Relaxed structures: amorphous Si35Mg34Al25Ti6 oxynitride with 40% N

A learned potential made each cell by melting and quenching, and set its density. DFT then relaxed only the atoms.

A cell of the glass (Al8Mg12N18O27Si12Ti3), relaxed in r2SCAN:
80
Lattice="9.8198 0 0 0 9.8198 0 0 0 9.8198" pbc="T T T"
N 3.975 0.83 0.132
O 3.186 3.389 0.297
O 3.55 8.014 0.341
Al 6.1 4.349 0.395
O 7.922 4.386 0.379
Mg 2.213 9.649 0.357
O 8.203 7.732 0.487
Al 4.951 9.161 0.464
Al 9.079 2.998 0.817
Si 4.108 2.191 1.158
Ti 1.552 4.619 1.154
N 5.62 2.892 1.32
O 0.642 0.075 1.371
O 5.774 5.755 1.415
Mg 8.357 9.566 1.395
O 8.124 1.69 1.547
O 0.246 5.985 1.598
Mg 3.949 6.532 1.644
Mg 8.062 6.047 1.661
N 0.707 3.203 1.93
O 6.062 8.983 1.916
Al 6.888 2.488 2.545
N 2.559 5.341 2.652
N 3.424 1.994 2.76
Si 0.687 9.365 2.876
Al 1.107 6.461 3.094
O 1.669 8.123 3.114
Al 1.682 2.402 3.201
O 8.971 8.983 3.203
Si 6.1 8.074 3.271
O 7.575 3.932 3.357
Mg 5.996 5.142 3.377
O 7.228 6.887 3.36
O 4.674 7.364 3.525
O 1.027 0.835 3.887
N 6.037 1.696 4.022
Si 4.432 2.354 4.155
Si 2.993 4.719 4.22
N 4.547 4.086 4.325
O 9.756 6.179 4.455
Mg 8.576 7.762 4.634
N 1.796 3.523 4.749
O 6.569 8.91 4.682
Si 6.728 0.711 5.158
Mg 8.109 3.542 5.224
N 2.527 5.955 5.326
Mg 3.988 7.196 5.382
Al 0.292 0.691 5.488
N 8.354 1.149 5.645
N 3.812 1.785 5.732
Ti 0.866 5.495 5.92
O 0.295 8.786 5.861
Si 2.432 2.689 6.114
O 6.728 4.164 6.494
O 5.584 6.641 6.478
O 9.474 4.033 6.68
N 6.209 0.702 6.845
N 1.259 1.612 6.768
Mg 5.348 2.679 6.925
O 3.632 8.304 7.04
Mg 5.551 8.598 7.101
Mg 2.818 0.281 7.252
Si 7.868 0.631 7.302
O 2.814 3.692 7.401
Si 6.128 5.399 7.356
Si 0.194 8.265 7.44
N 0.497 6.593 7.469
Al 0.089 2.653 7.747
N 8.324 8.776 7.741
O 8.535 1.675 8.326
O 7.354 6.22 8.254
N 5.161 4.507 8.512
Mg 9.135 5.168 8.509
Ti 2.585 7.379 8.466
N 1.422 8.885 8.451
Si 3.444 4.355 8.779
Si 7.49 7.782 8.893
O 6.006 8.448 9.002
O 0.311 3.559 9.229
N 2.55 5.679 9.292

A cell of the glass (Al9Mg12N17O26Si11Ti2), relaxed in r2SCAN:
77
Lattice="9.6699 0 0 0 9.6699 0 0 0 9.6699" pbc="T T T"
O 6.917 3.725 0.226
Mg 7.844 8.381 0.157
O 9.229 4.736 0.395
Al 4.795 6.499 0.651
N 6.585 6.786 0.706
N 4.612 0.577 0.767
Mg 2.391 0.068 1.149
O 7.724 0.248 1.302
Si 4.062 2.099 1.313
Si 8.146 3.854 1.32
Mg 0.583 6.107 1.504
N 9.069 2.551 1.899
Si 7.269 6.558 2.235
O 8.773 7.306 2.187
Si 8.736 0.97 2.318
N 2.654 1.954 2.267
N 4.138 5.795 2.332
Mg 6.089 0.44 2.402
O 5.19 2.429 2.506
O 0.546 0.214 2.555
N 7.582 4.89 2.626
Al 1.086 2.914 2.721
N 1.303 4.741 2.754
N 2.844 8.607 2.778
Mg 5.625 4.302 3.289
Si 2.835 5.064 3.333
N 6.349 7.54 3.387
Ti 4.03 7.452 3.505
O 7.909 0.629 3.73
Si 1.628 9.314 3.719
Al 3.672 2.051 3.884
Mg 8.434 8.329 4
Mg 9.129 4.514 4.155
N 3.573 3.865 4.355
O 2.663 6.361 4.418
N 0.415 2.68 4.506
O 0.695 8.251 4.544
N 2.397 0.719 4.881
O 4.956 1.381 4.928
O 7.265 3.556 5.074
Si 6.058 7.365 5.089
O 5.772 5.664 5.22
Mg 8.268 1.856 5.25
N 4.561 8.098 5.281
Si 1.29 1.847 5.634
O 9.592 5.911 5.56
Al 1.43 6.911 5.604
N 7.429 7.88 5.968
Si 6.33 4.368 6.09
Al 3.406 9.218 6.133
Al 3.306 4.047 6.165
Si 5.337 1.635 6.471
O 0.266 0.972 6.556
O 6.914 1.172 6.636
O 2.224 2.721 6.731
Al 8.348 6.448 6.675
N 5.09 3.376 6.817
O 2.364 5.382 6.979
N 2.058 8.123 6.98
O 7.214 5.106 7.224
Al 7.419 9.246 7.254
N 4.296 0.621 7.481
Al 0.789 9.395 7.786
O 9.02 6.53 8.233
Ti 2.934 6.763 8.26
O 8.826 9.091 8.258
Mg 2.834 1.851 8.383
Mg 0.685 5.175 8.478
O 6.314 8.958 8.581
O 4.422 5.633 8.813
Mg 5.276 3.873 8.862
Si 4.829 9.443 8.972
O 1.7 0.48 9.069
Mg 7.583 5.52 9.122
O 3.999 8.024 9.321
O 1.786 6.422 9.545
O 3.781 2.996 9.658
